Relaxed structures: Pm-3m BaZrO3(100) on Pbam PbZrO3(001)

4 cells of BaZrO3(100) on 1 of PbZrO3(001), with [011] along [100]; the film is strained by −0.5% and −0.9% in the plane and +0.6% along its normal. The learned potential PET-MAD placed the film on the substrate, for up to three pairs of terminations. DFT then relaxed up to 6 Å on each side of the interface, with the rest of the substrate held and the rest of the film rigid, and the same atoms of each slab alone.

The strained slab of Pm-3m BaZrO3(100) alone (20 Ba, 60 O and 20 Zr atoms), relaxed in r2SCAN+rVV10:
100
Lattice="5.8805 0 0 0 11.8044 0 0 0 32" pbc="T T F"
O 4.359 1.542 6.57
O 1.511 4.352 6.57
O 4.359 7.444 6.571
O 1.493 10.255 6.57
Ba 1.505 1.517 6.672
Ba 4.406 4.41 6.672
Ba 1.505 7.419 6.67
Ba 4.416 10.312 6.673
O 0.18 0.182 8.601
Zr 4.415 1.48 8.617
Zr 1.475 4.431 8.617
O 3.124 5.723 8.633
O 0.182 6.085 8.597
Zr 4.415 7.382 8.617
Zr 1.475 10.332 8.617
O 3.122 11.626 8.629
O 2.76 2.772 8.69
O 5.701 3.135 8.653
O 2.758 8.673 8.685
O 5.698 9.038 8.656
Ba 1.466 1.475 10.805
O 4.42 1.462 10.766
O 1.461 4.446 10.766
Ba 4.406 4.425 10.804
Ba 1.467 7.377 10.805
O 4.42 7.365 10.766
O 1.463 10.347 10.766
Ba 4.407 10.328 10.804
O 2.938 0.001 12.872
O 5.878 0.001 12.872
Zr 4.408 1.476 12.872
O 2.938 2.952 12.872
O 5.878 2.952 12.872
Zr 1.468 4.427 12.872
O 2.938 5.903 12.872
O 5.878 5.903 12.872
Zr 4.408 7.378 12.872
O 2.938 8.854 12.872
O 5.878 8.854 12.872
Zr 1.468 10.329 12.872
Ba 1.468 1.476 14.981
O 4.408 1.476 14.981
O 1.468 4.427 14.981
Ba 4.408 4.427 14.981
Ba 1.468 7.378 14.981
O 4.408 7.378 14.981
O 1.468 10.329 14.981
Ba 4.408 10.329 14.981
O 2.938 0.001 17.09
O 5.878 0.001 17.09
Zr 4.408 1.476 17.09
O 2.938 2.952 17.09
O 5.878 2.952 17.09
Zr 1.468 4.427 17.09
O 2.938 5.903 17.09
O 5.878 5.903 17.09
Zr 4.408 7.378 17.09
O 2.938 8.854 17.09
O 5.878 8.854 17.09
Zr 1.468 10.329 17.09
Ba 1.468 1.476 19.199
O 4.408 1.476 19.199
O 1.468 4.427 19.199
Ba 4.408 4.427 19.199
Ba 1.468 7.378 19.199
O 4.408 7.378 19.199
O 1.468 10.329 19.199
Ba 4.408 10.329 19.199
O 5.879 0.001 21.29
Zr 4.404 1.475 21.284
O 0.001 2.948 21.292
O 2.938 2.952 21.29
Zr 1.464 4.426 21.284
O 2.941 5.899 21.292
O 5.879 5.903 21.29
Zr 4.404 7.377 21.284
O 0.001 8.85 21.292
O 2.938 8.854 21.29
Zr 1.464 10.328 21.284
O 2.941 11.801 21.292
O 4.411 1.474 23.409
O 1.471 4.425 23.409
O 4.411 7.376 23.409
O 1.471 10.327 23.409
Ba 1.467 1.476 23.474
Ba 4.407 4.427 23.474
Ba 1.467 7.378 23.474
Ba 4.407 10.329 23.474
Zr 4.408 1.474 25.4
O 0 2.948 25.433
O 2.94 2.948 25.43
Zr 1.468 4.425 25.4
O 0 5.899 25.43
O 2.941 5.899 25.433
Zr 4.408 7.376 25.4
O 0 8.85 25.433
O 2.94 8.85 25.43
Zr 1.468 10.327 25.4
O 0 11.801 25.43
O 2.941 11.801 25.433

The interface (20 Ba, 132 O, 24 Pb and 44 Zr atoms), relaxed in r2SCAN+rVV10:
220
Lattice="5.8805 0 0 0 11.8044 0 0 0 57.6" pbc="T T F"
Pb 1.123 1.361 7.007
Pb 4.069 4.543 7.015
Pb 1.805 7.257 7.022
Pb 4.75 10.448 7.022
O 4.814 0.945 7.145
O 1.878 4.953 7.146
O 3.997 6.843 7.148
O 1.06 10.867 7.147
O 0.334 2.697 8.827
O 3.272 3.201 8.826
O 2.614 8.608 8.827
O 5.556 9.095 8.822
Zr 4.384 1.483 9.112
Zr 1.443 4.419 9.113
Zr 4.435 7.383 9.111
Zr 1.496 10.324 9.112
O 5.875 5.896 9.18
O 2.944 11.802 9.183
O 2.935 5.903 9.65
O 5.878 11.8 9.652
Pb 1.174 1.439 11.187
O 4.551 1.85 11.175
O 1.608 4.05 11.175
Pb 4.113 4.468 11.187
Pb 1.763 7.347 11.189
O 4.275 7.749 11.174
O 1.337 9.956 11.175
Pb 4.701 10.369 11.189
O 0 0 12.839
O 2.94 5.902 12.839
O 2.94 0 13.046
O 0 5.902 13.046
Zr 4.36 1.469 13.226
Zr 1.42 4.433 13.226
Zr 4.46 7.371 13.226
Zr 1.52 10.335 13.226
O 0.182 2.816 13.492
O 3.122 3.086 13.492
O 2.759 8.718 13.492
O 5.699 8.989 13.492
O 4.705 1.11 15.278
Pb 1.231 1.52 15.278
Pb 4.172 4.382 15.278
O 1.764 4.792 15.278
O 4.116 7.013 15.278
Pb 1.709 7.422 15.278
Pb 4.649 10.284 15.278
O 1.176 10.694 15.278
O 0.182 2.816 17.063
O 3.122 3.086 17.063
O 2.759 8.718 17.063
O 5.699 8.989 17.063
Zr 4.36 1.469 17.329
Zr 1.42 4.433 17.329
Zr 4.46 7.371 17.329
Zr 1.52 10.335 17.329
O 2.94 0 17.509
O 0 5.902 17.509
O 0 0 17.716
O 2.94 5.902 17.716
Pb 1.189 1.45 19.374
O 4.562 1.858 19.374
O 1.622 4.045 19.374
Pb 4.129 4.452 19.374
Pb 1.752 7.352 19.374
O 4.259 7.76 19.374
O 1.319 9.947 19.374
Pb 4.692 10.354 19.374
O 0 0 21.032
O 2.94 5.902 21.032
O 2.94 0 21.239
O 0 5.902 21.239
Zr 4.36 1.469 21.419
Zr 1.42 4.433 21.419
Zr 4.46 7.371 21.419
Zr 1.52 10.335 21.419
O 0.182 2.816 21.685
O 3.122 3.086 21.685
O 2.759 8.718 21.685
O 5.699 8.989 21.685
O 4.705 1.11 23.47
Pb 1.231 1.52 23.47
Pb 4.172 4.382 23.47
O 1.764 4.792 23.47
O 4.116 7.013 23.47
Pb 1.709 7.422 23.47
Pb 4.649 10.284 23.47
O 1.176 10.694 23.47
O 0.202 2.803 25.279
O 3.133 3.081 25.261
O 2.73 8.691 25.292
O 5.675 9.004 25.277
Zr 4.361 1.464 25.52
Zr 1.424 4.442 25.522
Zr 4.466 7.358 25.518
Zr 1.524 10.35 25.517
O 0.011 5.906 25.677
O 2.96 11.788 25.677
O 2.96 5.883 25.917
O 0.011 11.803 25.918
Pb 1.143 1.493 27.593
O 4.57 1.809 27.564
O 1.623 4.074 27.563
Pb 4.087 4.454 27.602
Pb 1.799 7.421 27.59
O 4.266 7.714 27.562
O 1.324 9.978 27.561
Pb 4.737 10.33 27.583
O 0.016 0.005 29.397
O 2.964 5.877 29.386
Zr 4.361 1.498 29.635
Zr 1.423 4.406 29.634
O 0.008 5.906 29.589
Zr 4.462 7.401 29.638
Zr 1.519 10.312 29.637
O 2.962 11.784 29.585
O 0.07 2.887 29.827
O 3.001 2.999 29.836
O 2.851 8.764 29.808
O 5.805 8.921 29.829
O 4.454 1.32 31.727
Ba 1.465 1.475 31.742
Ba 4.408 4.43 31.741
O 1.514 4.576 31.727
O 4.367 7.228 31.726
Ba 1.476 7.381 31.747
Ba 4.414 10.335 31.745
O 1.446 10.468 31.726
Zr 4.412 1.467 33.829
O 2.932 2.936 33.77
O 5.876 2.96 33.766
Zr 1.472 4.435 33.829
Zr 4.409 7.37 33.833
O 2.936 8.848 33.773
O 5.879 8.851 33.765
Zr 1.47 10.336 33.833
O 0.01 0.004 33.911
O 0.006 5.905 33.892
O 2.952 5.891 33.918
O 2.953 11.792 33.894
Ba 1.471 1.483 35.933
O 4.414 1.515 35.932
O 1.47 4.379 35.932
Ba 4.413 4.426 35.934
Ba 1.472 7.38 35.935
O 4.417 7.418 35.933
O 1.472 10.283 35.933
Ba 4.411 10.33 35.936
O 0.001 -0.001 38.032
O 2.941 -0.001 38.032
Zr 4.411 1.475 38.032
O 0.001 2.95 38.032
O 2.941 2.95 38.032
Zr 1.471 4.426 38.032
O 0.001 5.901 38.032
O 2.941 5.901 38.032
Zr 4.411 7.377 38.032
O 0.001 8.852 38.032
O 2.941 8.852 38.032
Zr 1.471 10.328 38.032
Ba 1.471 1.475 40.141
O 4.411 1.475 40.141
O 1.471 4.426 40.141
Ba 4.411 4.426 40.141
Ba 1.471 7.377 40.141
O 4.411 7.377 40.141
O 1.471 10.328 40.141
Ba 4.411 10.328 40.141
O 0.001 -0.001 42.25
O 2.941 -0.001 42.25
Zr 4.411 1.475 42.25
O 0.001 2.95 42.25
O 2.941 2.95 42.25
Zr 1.471 4.426 42.25
O 0.001 5.901 42.25
O 2.941 5.901 42.25
Zr 4.411 7.377 42.25
O 0.001 8.852 42.25
O 2.941 8.852 42.25
Zr 1.471 10.328 42.25
Ba 1.471 1.475 44.359
O 4.411 1.475 44.359
O 1.471 4.426 44.359
Ba 4.411 4.426 44.359
Ba 1.471 7.377 44.359
O 4.411 7.377 44.359
O 1.471 10.328 44.359
Ba 4.411 10.328 44.359
O 0.002 0 46.45
Zr 4.407 1.474 46.444
O 2.942 2.951 46.45
Zr 1.467 4.425 46.444
O 0.002 5.902 46.45
Zr 4.407 7.376 46.444
O 2.942 8.853 46.45
Zr 1.467 10.327 46.444
O 0.004 2.946 46.451
O 2.944 5.898 46.451
O 0.004 8.849 46.451
O 2.944 11.8 46.451
Ba 1.47 1.475 48.633
O 4.415 1.472 48.569
O 1.474 4.423 48.569
Ba 4.411 4.426 48.633
Ba 1.47 7.377 48.633
O 4.415 7.375 48.569
O 1.474 10.326 48.569
Ba 4.411 10.328 48.633
Zr 4.412 1.473 50.56
O 0.004 2.946 50.593
O 2.944 2.946 50.59
Zr 1.471 4.424 50.56
O 0.004 5.898 50.59
O 2.944 5.897 50.593
Zr 4.412 7.375 50.56
O 0.004 8.849 50.593
O 2.944 8.849 50.59
Zr 1.471 10.326 50.56
O 0.004 11.8 50.59
O 2.944 11.8 50.593

The interface (20 Ba, 132 O, 24 Pb and 44 Zr atoms), relaxed in r2SCAN+rVV10:
220
Lattice="5.8805 0 0 0 11.8044 0 0 0 57.6" pbc="T T F"
Pb 0.816 1.592 6.684
Pb 3.759 4.315 6.683
Pb 1.85 7.668 7.026
O 4.185 7.847 6.988
O 1.24 9.854 6.987
Pb 4.792 10.034 7.02
O 1.671 3.641 7.15
O 4.606 2.264 7.15
O 0.28 0.316 8.577
O 3.228 5.578 8.582
O 0.258 6.092 8.819
O 3.192 11.617 8.815
Zr 4.489 7.271 8.953
Zr 1.544 10.436 8.952
Zr 4.364 1.495 9.087
Zr 1.427 4.406 9.087
O 2.529 8.52 9.093
O 5.467 9.186 9.092
O 2.973 2.888 9.594
O 0.034 3.013 9.591
O 4.12 7.146 11.017
O 1.182 10.557 11.016
O 4.71 1.018 11.096
Pb 1.242 1.543 11.074
Pb 4.179 4.365 11.075
O 1.774 4.884 11.097
Pb 1.685 7.46 11.085
Pb 4.629 10.252 11.087
O 0.182 2.816 12.858
O 3.122 3.086 12.858
O 2.759 8.718 12.858
O 5.699 8.989 12.858
Zr 4.36 1.469 13.124
Zr 1.42 4.433 13.124
Zr 4.46 7.371 13.124
Zr 1.52 10.335 13.124
O 2.94 0 13.304
O 0 5.902 13.304
O 0 0 13.511
O 2.94 5.902 13.511
Pb 1.189 1.45 15.169
O 4.562 1.858 15.169
O 1.622 4.045 15.169
Pb 4.129 4.452 15.169
Pb 1.752 7.352 15.169
O 4.259 7.76 15.169
O 1.319 9.947 15.169
Pb 4.692 10.354 15.169
O 0 0 16.827
O 2.94 5.902 16.827
O 2.94 0 17.034
O 0 5.902 17.034
Zr 4.36 1.469 17.214
Zr 1.42 4.433 17.214
Zr 4.46 7.371 17.214
Zr 1.52 10.335 17.214
O 0.182 2.816 17.479
O 3.122 3.086 17.479
O 2.759 8.718 17.479
O 5.699 8.989 17.479
O 4.705 1.11 19.265
Pb 1.231 1.52 19.265
Pb 4.172 4.382 19.265
O 1.764 4.792 19.265
O 4.116 7.013 19.265
Pb 1.709 7.422 19.265
Pb 4.649 10.284 19.265
O 1.176 10.694 19.265
O 0.182 2.816 21.051
O 3.122 3.086 21.051
O 2.759 8.718 21.051
O 5.699 8.989 21.051
Zr 4.36 1.469 21.317
Zr 1.42 4.433 21.317
Zr 4.46 7.371 21.317
Zr 1.52 10.335 21.317
O 2.94 0 21.497
O 0 5.902 21.497
O 0 0 21.704
O 2.94 5.902 21.704
Pb 1.189 1.45 23.362
O 4.562 1.858 23.362
O 1.622 4.045 23.362
Pb 4.129 4.452 23.362
Pb 1.752 7.352 23.362
O 4.259 7.76 23.362
O 1.319 9.947 23.362
Pb 4.692 10.354 23.362
O 0 0 25.02
O 2.94 5.902 25.02
O 5.873 5.894 25.22
O 2.924 0.019 25.36
Zr 4.368 1.5 25.392
Zr 1.418 4.437 25.406
Zr 4.469 7.384 25.409
Zr 1.511 10.301 25.394
O 3.136 3.105 25.633
O 2.747 8.695 25.62
O 0.223 2.78 25.68
O 5.68 9.011 25.659
O 4.616 1.235 27.466
Pb 1.284 1.392 27.487
Pb 4.138 4.35 27.48
O 1.79 4.79 27.456
O 4.093 7.008 27.455
Pb 1.748 7.492 27.482
O 1.274 10.542 27.466
Pb 4.633 10.469 27.567
O 2.969 2.946 29.109
O 2.925 8.849 29.123
O 5.88 5.899 29.341
O 5.865 11.776 29.408
Zr 4.39 1.492 29.529
Zr 1.427 4.497 29.485
Zr 4.446 7.327 29.486
Zr 1.489 10.338 29.533
O 0.046 2.922 29.81
O 5.871 8.852 29.817
O 2.954 5.891 29.89
O 2.954 11.796 29.86
O 4.424 1.475 31.705
O 1.518 4.384 31.685
O 4.427 7.365 31.689
O 1.527 10.275 31.71
Zr 0.071 2.904 32.009
Zr 2.997 5.85 32.014
Zr 0.044 8.798 32.01
Zr 3 11.755 32.029
O 1.507 1.43 32.277
O 4.466 4.396 32.27
O 1.497 7.334 32.274
O 4.461 10.302 32.279
O 0.054 2.917 34.091
Ba 3 2.909 34.09
Ba 0.051 5.856 34.096
O 2.984 5.864 34.103
O 0.033 8.811 34.092
Ba 2.984 8.803 34.088
Ba 0.054 11.758 34.099
O 2.986 11.77 34.102
O 1.507 1.422 36.243
O 4.449 1.446 36.169
Zr 0.051 2.91 36.206
O 1.529 4.374 36.176
O 4.47 4.395 36.24
Zr 2.989 5.86 36.207
O 1.506 7.327 36.24
O 4.447 7.348 36.177
Zr 0.047 8.81 36.205
O 1.528 10.276 36.167
O 4.47 10.3 36.243
Zr 2.99 11.762 36.21
O 0.048 2.91 38.308
Ba 2.988 2.91 38.308
Ba 0.048 5.861 38.308
O 2.988 5.861 38.308
O 0.048 8.812 38.308
Ba 2.988 8.812 38.308
Ba 0.048 11.763 38.308
O 2.988 11.763 38.308
O 1.518 1.434 40.417
O 4.458 1.434 40.417
Zr 0.048 2.91 40.417
O 1.518 4.385 40.417
O 4.458 4.385 40.417
Zr 2.988 5.861 40.417
O 1.518 7.336 40.417
O 4.458 7.336 40.417
Zr 0.048 8.812 40.417
O 1.518 10.287 40.417
O 4.458 10.287 40.417
Zr 2.988 11.763 40.417
O 0.048 2.91 42.526
Ba 2.988 2.91 42.526
Ba 0.048 5.861 42.526
O 2.988 5.861 42.526
O 0.048 8.812 42.526
Ba 2.988 8.812 42.526
Ba 0.048 11.763 42.526
O 2.988 11.763 42.526
O 1.518 1.434 44.635
O 4.458 1.434 44.635
Zr 0.048 2.91 44.635
O 1.518 4.385 44.635
O 4.458 4.385 44.635
Zr 2.988 5.861 44.635
O 1.518 7.336 44.635
O 4.458 7.336 44.635
Zr 0.048 8.812 44.635
O 1.518 10.287 44.635
O 4.458 10.287 44.635
Zr 2.988 11.763 44.635
O 0.05 2.909 46.73
Ba 2.991 2.91 46.711
Ba 0.051 5.862 46.711
O 2.99 5.86 46.73
O 0.05 8.811 46.73
Ba 2.991 8.813 46.711
Ba 0.051 11.764 46.711
O 2.99 11.762 46.73
O 1.513 1.429 48.86
O 4.457 1.432 48.862
Zr 0.05 2.91 48.886
O 1.517 4.383 48.862
O 4.453 4.38 48.86
Zr 2.99 5.861 48.886
O 1.513 7.332 48.86
O 4.457 7.335 48.862
Zr 0.05 8.812 48.886
O 1.517 10.286 48.862
O 4.453 10.283 48.86
Zr 2.99 11.763 48.886
Ba 2.996 2.915 50.796
Ba 0.056 5.866 50.796
Ba 2.996 8.817 50.796
Ba 0.056 11.768 50.796
O 0.044 2.902 50.934
O 2.984 5.853 50.934
O 0.044 8.804 50.934
O 2.984 11.755 50.934

The strained slab of Pm-3m BaZrO3(100) alone (20 Ba, 60 O and 20 Zr atoms), relaxed in r2SCAN+rVV10:
100
Lattice="5.8805 0 0 0 11.8044 0 0 0 32" pbc="T T F"
O 1.528 1.437 6.575
O 4.468 1.426 6.574
Zr 0.052 2.908 6.605
O 1.517 4.388 6.572
O 4.457 4.377 6.577
Zr 2.991 5.859 6.605
O 1.528 7.339 6.574
O 4.469 7.327 6.575
Zr 0.052 8.81 6.605
O 1.517 10.29 6.574
O 4.457 10.279 6.575
Zr 2.992 11.761 6.605
Ba 2.992 2.909 8.518
Ba 0.051 5.86 8.518
Ba 2.992 8.811 8.517
Ba 0.051 11.762 8.517
O 0.053 2.907 8.593
O 2.99 5.857 8.593
O 0.052 8.809 8.593
O 2.992 11.76 8.593
O 1.469 1.379 10.714
O 4.41 1.484 10.713
Zr 0.051 2.908 10.722
O 1.575 4.33 10.715
O 4.515 4.436 10.713
Zr 2.991 5.859 10.722
O 1.469 7.281 10.715
O 4.41 7.386 10.713
Zr 0.051 8.81 10.722
O 1.575 10.232 10.714
O 4.514 10.337 10.714
Zr 2.992 11.761 10.722
O 0.051 2.908 12.806
Ba 2.992 2.908 12.806
Ba 0.051 5.859 12.806
O 2.992 5.859 12.806
O 0.051 8.81 12.806
Ba 2.992 8.81 12.806
Ba 0.051 11.762 12.806
O 2.992 11.762 12.806
O 1.521 1.433 14.915
O 4.462 1.433 14.915
Zr 0.051 2.908 14.915
O 1.521 4.384 14.915
O 4.462 4.384 14.915
Zr 2.992 5.859 14.915
O 1.521 7.335 14.915
O 4.462 7.335 14.915
Zr 0.051 8.81 14.915
O 1.521 10.286 14.915
O 4.462 10.286 14.915
Zr 2.992 11.762 14.915
O 0.051 2.908 17.024
Ba 2.992 2.908 17.024
Ba 0.051 5.859 17.024
O 2.992 5.859 17.024
O 0.051 8.81 17.024
Ba 2.992 8.81 17.024
Ba 0.051 11.762 17.024
O 2.992 11.762 17.024
O 1.521 1.433 19.133
O 4.462 1.433 19.133
Zr 0.051 2.908 19.133
O 1.521 4.384 19.133
O 4.462 4.384 19.133
Zr 2.992 5.859 19.133
O 1.521 7.335 19.133
O 4.462 7.335 19.133
Zr 0.051 8.81 19.133
O 1.521 10.286 19.133
O 4.462 10.286 19.133
Zr 2.992 11.762 19.133
O 0.053 2.907 21.229
Ba 2.994 2.909 21.21
Ba 0.054 5.86 21.21
O 2.993 5.858 21.229
O 0.053 8.809 21.229
Ba 2.994 8.811 21.21
Ba 0.054 11.762 21.21
O 2.993 11.761 21.229
O 1.516 1.428 23.359
O 4.46 1.431 23.361
Zr 0.053 2.909 23.385
O 1.52 4.382 23.361
O 4.457 4.379 23.359
Zr 2.993 5.86 23.385
O 1.516 7.33 23.359
O 4.46 7.333 23.361
Zr 0.053 8.811 23.385
O 1.52 10.284 23.361
O 4.457 10.281 23.359
Zr 2.993 11.762 23.385
Ba 3 2.913 25.294
Ba 0.059 5.865 25.294
Ba 3 8.816 25.294
Ba 0.059 11.767 25.294
O 0.047 2.901 25.433
O 2.987 5.852 25.433
O 0.047 8.803 25.433
O 2.987 11.754 25.433
